Relaxed surfaces of Sc5Hf5Si6 (Amm2)

Miller indices refer to the conventional cell with roughly a = 5.5 Å, b = 13.6 Å, c = 7.9 Å. A slab's termination, or an adsorbate's site, needn't be the most stable one. Unless it was free, the lattice is the bulk crystal's, which may come from another functional.

A (231) slab (25 Hf, 25 Sc and 30 Si atoms), relaxed in r2SCAN with the first 22 atoms held:
80
Lattice="9.6293 0 0 0.0229 13.6136 0 0 0 25.3591" pbc="T T F"
Hf 6.475 6.794 10.974
Si 1.57 8.477 11.04
Hf 6.472 10.157 10.98
Si 4.957 1.67 12.046
Hf 0.062 3.364 12.105
Sc 0.08 13.596 12.104
Si 4.433 5.834 12.423
Si 4.439 11.123 12.425
Sc 6.474 3.933 12.675
Sc 1.668 6.202 12.683
Hf 4.093 8.483 12.668
Hf 8.886 8.479 12.683
Sc 1.677 10.739 12.683
Sc 6.489 13.009 12.676
Si 8.537 5.822 12.928
Si 8.539 11.114 12.933
Hf 3.287 13.598 13.247
Si 7.988 1.668 13.313
Hf 3.26 3.347 13.253
Si 1.768 8.474 14.319
Sc 6.498 6.786 14.377
Hf 6.503 10.169 14.378
Si 1.713 1.673 7.637
Sc 6.626 0.026 7.748
Hf 6.648 3.352 7.888
Sc 3.12 3.947 7.898
Si 1.081 5.837 7.889
Si 1.114 11.124 7.938
Sc 3.135 12.997 7.906
Sc 7.99 6.218 7.974
Sc 7.999 10.721 7.983
Si 5.347 5.761 8.342
Hf 0.968 8.486 8.326
Si 5.33 11.169 8.358
Hf 5.542 8.491 8.503
Si 4.705 1.679 8.667
Hf 0.04 3.371 8.77
Hf 0.085 13.604 8.788
Si 8.124 8.478 9.616
Sc 3.229 6.751 9.783
Hf 3.262 10.196 9.821
Si 7.608 12.614 10.123
Si 7.638 4.357 10.198
Hf 2.421 1.675 10.385
Hf 7.29 1.686 10.43
Sc 4.829 3.901 10.364
Sc 9.629 6.245 10.41
Sc 9.62 10.709 10.423
Sc 4.828 13.04 10.362
Si 2.08 4.324 10.625
Si 2.095 12.618 10.615
Si 1.249 4.34 14.736
Si 1.278 12.618 14.746
Hf 5.638 1.667 14.909
Sc 3.341 6.244 14.929
Hf 0.925 1.679 14.956
Sc 8.129 3.897 15.002
Sc 3.342 10.693 14.952
Sc 8.159 13.04 14.999
Si 5.319 4.33 15.177
Si 5.345 12.601 15.191
Hf 0.09 6.748 15.54
Hf 0.086 10.189 15.531
Si 4.865 8.476 15.775
Hf 3.271 3.351 16.588
Si 8.316 1.671 16.698
Sc 3.305 13.572 16.687
Hf 7.461 8.477 16.873
Si 7.648 5.758 17.038
Hf 2.352 8.452 17.01
Si 7.653 11.177 17.003
Si 2.22 5.817 17.408
Sc 4.979 6.157 17.383
Sc 4.991 10.738 17.415
Sc 0.22 12.965 17.447
Hf 6.365 0.04 17.477
Hf 6.304 3.272 17.482
Sc 0.183 3.978 17.453
Si 2.211 11.049 17.462
Si 1.525 1.678 17.695

A (101) slab (25 Hf, 25 Sc and 30 Si atoms), relaxed in r2SCAN with the first 22 atoms held:
80
Lattice="9.6408 0 0 0 13.5893 0 0 0 25.3519" pbc="T T F"
Hf 2.407 5.106 10.97
Si 7.145 6.795 11.029
Hf 2.407 8.484 10.97
Si 0.886 0 12.049
Hf 5.637 1.688 12.098
Hf 5.637 11.901 12.098
Si 0.356 4.146 12.425
Si 0.356 9.443 12.425
Sc 2.411 2.265 12.682
Sc 7.226 4.529 12.675
Sc 0.016 6.795 12.665
Hf 4.801 6.795 12.69
Sc 7.226 9.06 12.675
Sc 2.411 11.324 12.682
Si 4.466 4.152 12.928
Si 4.466 9.437 12.928
Hf 8.84 1.689 13.245
Hf 8.84 11.9 13.245
Si 3.937 0 13.303
Si 7.319 6.795 14.323
Hf 2.429 5.107 14.372
Hf 2.429 8.483 14.372
Si 7.307 0 7.644
Hf 2.58 1.641 7.857
Sc 8.715 2.276 7.899
Sc 8.715 11.314 7.899
Hf 2.58 11.949 7.857
Si 6.697 4.11 7.978
Sc 3.918 4.485 7.959
Sc 3.918 9.104 7.959
Si 6.697 9.479 7.978
Sc 6.62 6.795 8.213
Si 1.256 4.085 8.331
Si 1.256 9.504 8.331
Hf 1.438 6.795 8.494
Si 0.626 0 8.657
Hf 5.614 1.681 8.76
Hf 5.614 11.908 8.76
Si 4.027 6.795 9.558
Hf 8.84 5.069 9.818
Hf 8.84 8.52 9.818
Si 3.554 2.67 10.174
Si 3.554 10.919 10.174
Hf 7.977 0 10.408
Sc 0.74 2.237 10.361
Sc 5.551 4.588 10.412
Sc 5.551 9.001 10.412
Sc 0.74 11.352 10.361
Sc 3.229 0 10.451
Si 7.637 2.671 10.594
Si 7.637 10.919 10.594
Si 6.819 2.677 14.743
Si 6.819 10.912 14.743
Hf 1.567 0 14.91
Sc 8.908 4.584 14.941
Sc 8.908 9.006 14.941
Sc 6.492 0 14.983
Sc 4.064 2.235 14.981
Sc 4.064 11.354 14.981
Si 1.253 2.677 15.157
Si 1.253 10.913 15.157
Hf 5.633 5.077 15.534
Hf 5.633 8.513 15.534
Si 0.804 6.795 15.821
Hf 8.858 1.706 16.6
Hf 8.858 11.884 16.6
Si 4.165 0 16.706
Si 3.557 4.051 17.003
Sc 3.399 6.795 17.033
Hf 7.888 6.795 17.006
Si 3.557 9.539 17.003
Si 7.747 4.159 17.405
Sc 0.862 4.466 17.384
Sc 0.862 9.123 17.384
Si 7.747 9.43 17.405
Hf 2.219 1.639 17.472
Sc 5.753 2.252 17.46
Sc 5.753 11.337 17.46
Hf 2.219 11.95 17.472
Si 7.2 0 17.753

A (011) slab (10 Hf, 10 Sc and 12 Si atoms), relaxed in r2SCAN with the first 12 atoms held:
32
Lattice="5.5762 0 0 0 7.8505 0 0 0 27.1073" pbc="T T F"
Hf 2.788 1.924 11.83
Sc 0 7.821 11.834
Sc 1.399 4.865 12.421
Sc 4.178 4.865 12.421
Si 0 2.472 12.801
Si 2.788 7.269 12.789
Si 2.788 3.338 14.307
Si 0 6.386 14.315
Sc 1.399 0.936 14.69
Sc 4.178 0.936 14.69
Hf 0 3.888 15.259
Hf 2.788 5.83 15.275
Si 0 2.505 7.513
Si 2.788 7.239 7.513
Sc 1.395 4.873 7.868
Sc 4.182 4.873 7.868
Hf 2.788 1.912 8.393
Hf 0 7.828 8.361
Si 2.788 3.986 10.125
Si 0 5.757 10.123
Hf 0 2.89 10.162
Hf 2.788 6.879 10.16
Hf 2.788 2.936 16.933
Hf 0 6.79 16.928
Si 2.788 0.042 16.967
Si 0 1.823 16.978
Hf 2.788 5.833 18.705
Sc 0 3.881 18.805
Sc 1.411 0.909 19.22
Sc 4.165 0.909 19.22
Si 2.788 3.287 19.595
Si 0 6.443 19.578

A (142) slab (25 Hf, 25 Sc and 30 Si atoms), relaxed in r2SCAN with the first 24 atoms held:
80
Lattice="9.6293 0 0 3.2466 13.2546 0 0 0 26.0226" pbc="T T F"
Sc 8.092 9.736 11.069
Sc 9.671 2.347 11.252
Sc 3.262 1.556 11.461
Si 4.969 6.079 11.519
Si 8 7.167 12.169
Sc 9.711 11.693 12.24
Hf 3.297 10.895 12.444
Sc 4.871 3.5 12.624
Si 7.632 3.094 12.824
Si 1.212 0.36 12.953
Hf 9.693 5.27 12.996
Hf 5.675 8.587 13.011
Hf 10.511 8.572 13.007
Hf 6.494 11.889 13.02
Si 2.106 3.533 13.073
Si 5.311 0.8 13.207
Sc 8.074 0.382 13.403
Sc 3.27 6.248 13.586
Sc 6.491 5.456 13.795
Si 8.198 9.98 13.853
Si 11.229 11.067 14.504
Sc 9.694 2.339 14.574
Hf 3.279 1.542 14.779
Sc 8.1 7.401 14.959
Sc 3.139 3.627 7.577
Si 4.915 12.888 7.685
Sc 11.305 8.661 7.863
Hf 6.633 3.16 7.984
Si 7.566 5.711 8.269
Si 4.501 8.733 8.29
Hf 4.113 0.834 8.38
Hf 8.948 0.934 8.391
Hf 6.501 10.813 8.442
Si 2.003 6.023 8.465
Si 8.638 9.095 8.462
Hf 9.587 4.05 8.624
Sc 4.758 5.856 8.652
Sc 9.728 11.728 8.852
Sc 3.232 10.992 8.963
Si 1.745 2.025 9.194
Si 4.761 3.29 9.84
Sc 6.519 7.772 9.785
Hf 9.63 7.005 9.995
Sc 4.922 12.775 10.4
Si 10.809 9.681 10.502
Si 7.705 12.479 10.483
Hf 3.22 7.968 10.649
Hf 6.493 1.399 10.653
Hf 2.448 4.665 10.704
Hf 7.253 4.697 10.73
Si 11.768 12.89 10.716
Si 5.253 10.064 10.787
Si 4.426 4.252 15.295
Si 10.936 7.116 15.259
Hf 4.106 12.517 15.328
Hf 8.963 12.482 15.308
Hf 6.446 2.5 15.361
Hf 3.349 9.204 15.382
Si 8.491 4.665 15.503
Sc 1.638 4.384 15.612
Si 5.406 7.481 15.555
Sc 6.561 10.17 16.055
Si 8.183 0.63 16.215
Sc 9.639 9.383 16.305
Si 1.592 1.914 16.839
Hf 6.465 5.353 17.097
Sc 3.352 6.148 17.082
Sc 11.456 11.287 17.372
Hf 6.616 13.142 17.367
Hf 4.024 3.02 17.611
Hf 8.798 3.122 17.622
Hf 9.653 6.29 17.571
Si 7.463 7.911 17.562
Si 4.554 11.171 17.594
Si 11.673 8.4 17.746
Si 8.676 11.501 17.78
Sc 6.341 0.796 18.189
Sc 4.852 8.51 18.171
Si 1.647 4.223 18.323
Sc 0.252 0.329 18.463

A (151) slab (25 Hf, 25 Sc and 30 Si atoms), relaxed in r2SCAN with the first 24 atoms held:
80
Lattice="9.6408 0 0 -3.2428 13.2473 0 0 0 26.0223" pbc="T T F"
Sc 2.397 12.885 11.066
Hf 0.801 5.489 11.253
Sc 7.23 4.711 11.459
Si 5.53 9.234 11.523
Sc 4.022 1.597 12.236
Si 2.478 10.311 12.166
Hf 0.796 0.799 12.432
Sc 5.623 6.657 12.622
Si 2.852 6.245 12.823
Si -0.356 3.525 12.942
Hf 7.234 1.784 13.02
Hf 0.778 8.41 12.997
Sc -0.033 11.716 13.006
Hf 4.822 11.737 13.018
Si -1.259 6.681 13.075
Si 5.174 3.954 13.205
Sc 2.415 3.543 13.399
Hf 7.217 9.394 13.586
Sc 4.005 8.615 13.792
Si 2.305 13.139 13.856
Si 2.496 0.968 14.499
Sc 0.797 5.502 14.569
Hf 7.211 4.704 14.765
Sc 2.397 10.561 14.955
Sc 7.37 6.795 7.592
Si 8.88 2.729 7.695
Sc -0.832 11.814 7.855
Hf 3.79 6.304 8.009
Sc 6.323 3.908 8.294
Si 2.9 8.831 8.292
Si 5.978 11.871 8.287
Hf 7.209 0.723 8.444
Hf 1.552 4.029 8.395
Si -1.166 9.163 8.459
Si 1.783 12.319 8.475
Hf 0.846 7.165 8.61
Sc 5.714 8.986 8.639
Hf 3.971 1.622 8.936
Sc 0.886 0.873 8.995
Si -0.888 5.138 9.157
Si 5.715 6.414 9.825
Sc 3.946 10.933 9.762
Hf 0.835 10.152 9.985
Sc 8.816 2.667 10.398
Si 6.023 2.375 10.49
Si -0.319 12.827 10.49
Hf -2.382 11.104 10.645
Si 1.951 2.782 10.739
Hf 3.982 4.53 10.664
Hf -1.595 7.794 10.699
Sc 3.226 7.842 10.733
Si 5.228 13.199 10.788
Sc -0.022 2.403 15.325
Hf 4.794 2.351 15.282
Hf 4.044 5.649 15.346
Si 6.066 7.422 15.308
Si -0.46 10.249 15.255
Hf -2.49 12.337 15.38
Si 2.001 7.82 15.494
Si 5.101 10.626 15.529
Sc -0.778 7.54 15.615
Hf 7.168 0.044 16.033
Si 2.314 3.767 16.167
Sc 0.824 12.527 16.269
Si -0.75 5.102 16.895
Hf 4.007 8.566 17.069
Sc 7.17 9.317 17.078
Sc 2.285 1.186 17.379
Hf 7.123 3.013 17.362
Si 3.018 11.146 17.534
Si 9.172 1.074 17.583
Hf 1.748 6.264 17.627
Hf 0.862 9.462 17.562
Si 5.097 1.362 17.754
Sc 6.427 6.201 17.758
Si -1.172 11.547 17.754
Hf 4.141 3.878 18.021
Sc 5.641 11.654 18.153
Si -0.712 7.383 18.312
Sc 0.708 3.49 18.455

A (211) slab (20 Hf, 20 Sc and 24 Si atoms), relaxed in r2SCAN with the first 28 atoms held:
64
Lattice="7.8505 0 0 -0.0281 14.7113 0 0 0 24.7493" pbc="T T F"
Hf -0.005 7.356 10.441
Hf 1.964 14.697 10.447
Sc 2.958 3.153 10.651
Sc 6.869 10.512 10.659
Si 2.085 5.787 11.083
Hf 4.922 5.79 11.082
Hf 4.882 13.15 11.08
Si 7.733 13.143 11.083
Sc 6.887 1.053 11.511
Sc 2.947 8.412 11.52
Sc 0.001 4.226 11.723
Hf 1.959 11.585 11.721
Si 5.35 3.332 12.089
Si 4.464 10.698 12.085
Si 1.437 1.93 12.663
Si 0.545 9.293 12.66
Hf 3.934 1.057 13.021
Hf 5.903 8.398 13.027
Sc 2.958 4.213 13.239
Sc 6.869 11.566 13.231
Si 3.822 6.844 13.663
Hf 0.97 6.851 13.66
Hf 0.982 14.202 13.662
Si 5.996 14.199 13.664
Sc 6.887 2.113 14.1
Sc 2.947 9.466 14.091
Hf 5.899 5.286 14.301
Sc 3.912 12.638 14.303
Si 0.452 7.057 7.573
Si 1.525 14.403 7.577
Sc 2.952 1.953 7.94
Sc 6.919 9.301 7.931
Hf 5.979 6.155 8.214
Hf 3.872 13.594 8.207
Si 3.789 4.654 8.46
Si 6.038 12.041 8.475
Hf 0.977 4.802 8.729
Sc 2.936 7.294 8.7
Sc 6.886 14.689 8.697
Hf 0.98 12.162 8.757
Hf 5.882 3.187 9.323
Sc 3.939 10.521 9.258
Si 0.56 2.248 9.458
Si 1.402 9.606 9.487
Si 4.52 0.879 9.983
Si 5.319 8.214 9.954
Si 0.598 4.411 14.836
Si 1.373 11.766 14.795
Si 4.486 3.015 15.242
Si 5.355 10.356 15.294
Hf 1.971 2.057 15.409
Hf 0.026 9.431 15.373
Hf 4.889 0.49 16.009
Sc 3.026 5.293 16.028
Hf 4.913 7.814 15.994
Sc 6.83 12.654 16.071
Si 7.705 0.603 16.274
Si 2.128 7.972 16.255
Hf 2.013 13.826 16.557
Sc 0.001 6.413 16.705
Sc 6.811 3.284 16.803
Sc 2.973 10.672 16.824
Si 5.474 5.571 17.173
Si 4.342 12.938 17.185

A (110) slab (20 Hf, 20 Sc and 24 Si atoms), relaxed in r2SCAN:
64
Lattice="7.8645 0 0 0 14.6889 0 0 0 24.749" pbc="T T F"
Si 7.332 4.475 7.592
Si 0.561 11.79 7.598
Sc 5.903 6.697 7.931
Sc 2.026 13.997 7.922
Hf 5 3.59 8.221
Hf 2.881 10.896 8.228
Si 2.87 2.039 8.473
Si 5.072 9.389 8.465
Sc 0.017 2.137 8.607
Sc 1.974 4.702 8.669
Sc 5.924 12.041 8.674
Hf 0.048 9.536 8.773
Hf 4.93 0.593 9.393
Si 0.452 6.972 9.444
Hf 2.967 7.926 9.351
Si 7.453 14.301 9.469
Si 4.349 5.609 9.966
Si 3.551 12.941 9.969
Hf 6.862 4.739 10.463
Hf 1.019 12.093 10.492
Sc 1.983 0.513 10.614
Sc 5.937 7.857 10.616
Si 1.117 3.161 11.032
Hf 3.944 3.191 11.128
Sc 3.97 10.537 11.142
Si 6.791 10.529 11.099
Sc 1.988 5.781 11.45
Sc 5.895 13.136 11.484
Hf 6.886 1.615 11.744
Hf 0.995 8.973 11.783
Si 4.374 0.737 12.142
Si 3.52 8.073 12.126
Si 7.452 6.68 12.623
Si 0.442 14.016 12.607
Hf 4.927 5.78 12.966
Hf 2.954 13.139 13.005
Sc 1.963 1.617 13.265
Sc 5.92 8.972 13.299
Sc 0.037 4.216 13.607
Hf 0.012 11.562 13.621
Si 2.859 4.224 13.65
Si 5.049 11.593 13.717
Sc 2.005 6.896 14.133
Sc 5.916 14.24 14.135
Hf 4.952 2.661 14.257
Hf 2.93 10.015 14.286
Si 7.483 1.812 14.78
Si 0.417 9.145 14.783
Si 3.521 0.452 15.28
Si 4.384 7.781 15.305
Hf 6.9 6.827 15.398
Hf 0.997 14.16 15.356
Hf 3.98 5.217 15.976
Sc 1.992 2.712 16.075
Sc 5.906 10.051 16.08
Sc 3.95 12.617 16.142
Si 1.14 5.364 16.284
Si 6.802 12.715 16.276
Hf 6.813 3.857 16.521
Hf 1.068 11.163 16.528
Sc 5.958 0.756 16.827
Sc 1.971 8.056 16.818
Si 4.493 2.964 17.151
Si 3.4 10.278 17.157

A (131) slab (20 Hf, 20 Sc and 24 Si atoms), relaxed in r2SCAN with the first 23 atoms held:
64
Lattice="9.6293 0 0 0.0175 9.6407 0 0 0 27.4862" pbc="T T F"
Hf 3.293 5.649 11.588
Hf 6.508 1.599 12.414
Sc 3.294 2.422 12.409
Sc 0.09 5.636 12.408
Sc 6.499 6.455 12.397
Hf 4.111 8.85 12.398
Hf 8.904 8.864 12.405
Hf 0.077 2.424 13.214
Si 1.78 0.37 13.56
Si 7.67 4.114 13.567
Si 2.14 4.48 13.919
Sc 4.903 4.027 14.009
Sc 1.7 7.24 14.008
Si 4.46 6.798 14.104
Si 4.811 1.267 14.454
Si 8.564 7.164 14.452
Hf 6.522 8.868 14.797
Sc 0.082 0.033 15.607
Hf 2.486 2.442 15.615
Hf 7.322 2.428 15.607
Hf 0.108 4.819 15.624
Sc 6.523 5.642 15.619
Sc 3.319 8.855 15.618
Sc 7.92 7.168 7.448
Sc 4.81 0.6 7.45
Si 5.336 7.668 7.614
Si 7.622 0.336 7.845
Si 2.161 0.735 8.134
Si 8.104 4.551 8.151
Hf 0.051 2.379 8.492
Sc 6.471 2.432 9.082
Sc 3.309 3.244 9.148
Sc 0.093 8.789 9.118
Hf 0.859 5.698 9.249
Hf 3.331 8.047 9.246
Hf 5.738 5.702 9.269
Hf 6.449 8.806 10.087
Si 4.387 0.904 10.289
Si 8.196 6.745 10.304
Si 8.468 1.188 10.636
Sc 1.597 0.822 10.845
Si 1.267 3.609 10.873
Sc 8.11 3.942 10.85
Si 5.331 3.924 11.227
Si 1.595 7.694 11.249
Hf 3.281 5.615 16.462
Si 1.278 7.365 16.836
Si 5.039 3.599 16.867
Si 5.338 7.664 17.056
Sc 5.012 0.808 17.179
Sc 8.127 7.345 17.159
Si 7.797 0.501 17.501
Si 2.213 0.73 17.695
Hf 0.167 2.521 17.747
Si 8.017 4.554 17.681
Hf 0.832 5.587 18.743
Hf 5.716 5.696 18.778
Hf 3.361 8.017 18.792
Sc 3.243 3.14 18.892
Sc 6.611 2.516 19.037
Sc 0.227 8.906 19.004
Hf 6.413 8.683 19.423
Si 8.214 6.78 19.811
Si 4.537 0.828 19.851

A (113) slab (25 Hf, 25 Sc and 30 Si atoms), relaxed in r2SCAN with the first 24 atoms held:
80
Lattice="9.6293 0 0 -3.2695 13.2407 0 0 0 26.0337" pbc="T T F"
Sc 8.016 1.387 11.075
Hf 3.177 7.238 11.248
Sc -0.025 6.445 11.461
Si -1.745 10.971 11.523
Sc 6.407 3.331 12.24
Si 4.853 12.057 12.174
Hf 3.19 2.55 12.435
Sc -1.645 8.401 12.633
Si 5.219 7.989 12.815
Hf 0.806 0.228 13.016
Hf 5.6 0.217 13.004
Hf -0.008 3.526 13.039
Si 2.024 5.262 12.951
Sc 3.154 10.155 13.001
Si 1.115 8.416 13.085
Si 7.554 5.694 13.219
Sc 4.787 5.287 13.412
Hf -0.052 11.137 13.585
Sc 6.375 10.344 13.798
Si 7.925 1.63 13.86
Si 4.894 2.716 14.511
Sc 3.178 7.23 14.577
Hf -0.039 6.449 14.772
Sc 4.755 12.3 14.97
Sc 0.051 8.461 7.563
Si 1.548 4.705 7.7
Sc 4.748 0.274 7.849
Hf 6.225 8.071 7.957
Si 1.989 0.373 8.314
Sc -0.045 2.47 8.333
Si 5.293 10.585 8.258
Hf -0.974 5.702 8.388
Hf 3.957 5.809 8.398
Si 7.301 0.831 8.544
Si 1.211 10.884 8.456
Hf 3.274 8.901 8.642
Sc -1.531 10.758 8.645
Hf 6.354 3.42 8.937
Sc 3.278 2.653 8.966
Si 1.488 6.871 9.148
Si -1.556 8.181 9.843
Sc 6.308 12.652 9.782
Hf 3.21 11.88 9.985
Sc 1.545 4.41 10.399
Si 5.335 1.305 10.465
Si 8.396 4.124 10.503
Si 4.323 4.531 10.741
Sc 6.355 6.291 10.687
Hf 0.754 9.522 10.692
Hf 5.592 9.592 10.73
Hf 0.007 12.84 10.675
Si 1.251 1.679 10.757
Hf 7.183 4.113 15.304
Hf 2.359 4.161 15.337
Si -1.191 9.159 15.282
Si 1.891 12.014 15.295
Sc 3.138 0.861 15.417
Hf 6.424 7.395 15.36
Si 4.385 9.548 15.524
Sc 1.59 9.293 15.624
Si -2.183 12.359 15.556
Hf -0.055 1.813 16.044
Si 4.685 5.513 16.173
Sc 6.506 1.03 16.279
Si 1.654 6.829 16.865
Hf 6.404 10.27 17.105
Sc -0.129 10.997 17.093
Sc 4.678 2.944 17.377
Si 5.406 12.847 17.54
Si 1.948 2.793 17.589
Sc -0.121 4.782 17.565
Hf -0.854 7.933 17.619
Hf 4.113 8.002 17.65
Hf 3.239 11.151 17.582
Si 1.246 13.214 17.71
Si 7.446 3.132 17.768
Hf 6.479 5.67 18.071
Sc 1.647 0.146 18.177
Si 1.587 9.052 18.332
Sc 3.156 5.244 18.46

A (010) slab (10 Hf, 10 Sc and 12 Si atoms), relaxed in r2SCAN:
32
Lattice="5.5762 0 0 0 7.8645 0 0 0 27.0917" pbc="T T F"
Si 0 0.391 7.533
Si 2.788 3.515 7.517
Sc 1.393 5.877 7.869
Sc 4.183 5.877 7.869
Hf 2.788 0.992 8.383
Hf 0 2.941 8.365
Si 0 4.966 10.12
Si 2.788 6.772 10.124
Sc 0 0.024 10.167
Hf 2.788 3.867 10.166
Hf 2.788 0.973 11.842
Hf 0 2.926 11.844
Sc 1.4 5.868 12.395
Sc 4.177 5.868 12.395
Si 0 0.414 12.805
Si 2.788 3.467 12.799
Si 0 4.346 14.287
Si 2.788 7.399 14.293
Sc 1.4 1.936 14.697
Sc 4.177 1.936 14.697
Hf 2.788 4.905 15.249
Hf 0 6.858 15.247
Sc 0 3.956 16.924
Hf 2.788 7.799 16.926
Si 0 1.034 16.972
Si 2.788 2.84 16.968
Hf 2.788 4.925 18.708
Hf 0 6.873 18.726
Sc 1.393 1.945 19.222
Sc 4.183 1.945 19.222
Si 0 4.323 19.559
Si 2.788 7.447 19.575

A (111) slab (15 Hf, 15 Sc and 18 Si atoms), relaxed in r2SCAN with the first 16 atoms held:
48
Lattice="7.8505 0 0 3.9112 8.7992 0 0 0 27.3506" pbc="T T F"
Sc 7.851 3.532 11.814
Hf 5.903 7.903 11.837
Si 5.35 2.785 12.426
Sc 6.887 0.437 12.541
Si 3.822 6.605 12.901
Hf 8.821 6.611 12.896
Sc 2.958 3.965 13.267
Si 1.437 1.613 13.386
Hf 3.934 0.883 13.984
Hf 5.899 5.302 13.968
Si 8.404 4.561 14.575
Sc 6.887 2.21 14.705
Hf 4.922 8.374 15.056
Si 9.935 8.371 15.058
Sc 2.958 5.726 15.417
Si 4.485 3.387 15.537
Sc 7.732 0.29 7.656
Hf 6.092 4.327 7.971
Sc 2.884 5.623 8.079
Si 9.319 8.018 8.21
Si 3.796 3.113 8.595
Sc 2.98 0.37 8.726
Hf 8.816 3.15 8.774
Si 5.311 6.862 8.959
Hf 5.893 1.784 9.701
Hf 7.874 6.173 9.702
Si 0.584 0.996 10.273
Sc 10.832 7.441 10.392
Si 9.963 4.822 10.723
Hf 4.913 4.859 10.777
Sc 2.954 2.133 11.096
Si 8.401 8.632 11.167
Hf 1.979 2.591 16.113
Sc 7.819 7.087 16.192
Sc 6.86 4.059 16.837
Si 5.293 6.42 16.953
Si 7.7 1.316 17.173
Hf 4.898 1.416 17.284
Si 9.293 5.058 17.645
Sc 10.631 7.497 17.644
Hf 1.962 0.073 18.242
Hf 3.988 4.378 18.249
Si 8.373 8.223 18.933
Hf 8.867 2.902 19.075
Sc 7.069 5.868 19.23
Si 6.197 3.147 19.323
Si 4.577 6.834 19.469
Sc 6.952 0.562 19.824

A (031) slab (15 Hf, 15 Sc and 18 Si atoms), relaxed in r2SCAN with the first 20 atoms held:
48
Lattice="5.5762 0 0 0 13.6136 0 0 0 26.7766" pbc="T T F"
Sc 1.399 6.205 11.426
Sc 4.178 6.205 11.426
Sc 1.399 10.742 11.425
Sc 4.178 10.742 11.425
Si 2.788 8.477 12.295
Hf 0 3.365 12.397
Sc 0 13.596 12.396
Si 2.788 4.315 12.949
Si 2.788 12.641 12.946
Hf 2.788 1.675 13.369
Hf 0 8.477 13.395
Si 0 5.82 13.818
Si 0 11.112 13.826
Hf 2.788 6.789 14.368
Hf 2.788 10.151 14.38
Si 0 1.665 14.483
Sc 1.399 3.927 15.35
Sc 4.178 3.927 15.35
Sc 1.399 13.004 15.351
Sc 4.178 13.004 15.351
Sc 4.089 3.792 7.688
Sc 4.115 13.124 7.668
Si 2.72 1.657 8.402
Sc 0.035 6.745 8.537
Hf 0.032 10.275 8.622
Si 2.845 11.072 8.895
Si 2.841 5.856 8.955
Hf 5.512 1.688 9.545
Hf 2.814 8.478 9.535
Si 5.548 4.327 9.896
Si 5.552 12.644 9.911
Hf 2.729 3.364 10.442
Hf 2.724 13.559 10.419
Si 0.015 8.478 10.555
Si 2.804 1.662 16.186
Hf 5.53 10.196 16.35
Sc 5.501 6.738 16.366
Si 2.749 5.809 16.858
Si 2.771 11.131 16.865
Hf 2.726 8.475 17.204
Hf 0.053 1.647 17.254
Si 0.05 12.663 17.842
Si 0.06 4.204 17.915
Hf 2.81 3.377 18.167
Hf 2.799 13.567 18.161
Si 5.57 8.479 18.395
Sc 1.343 6.27 19.095
Sc 1.37 10.66 19.1
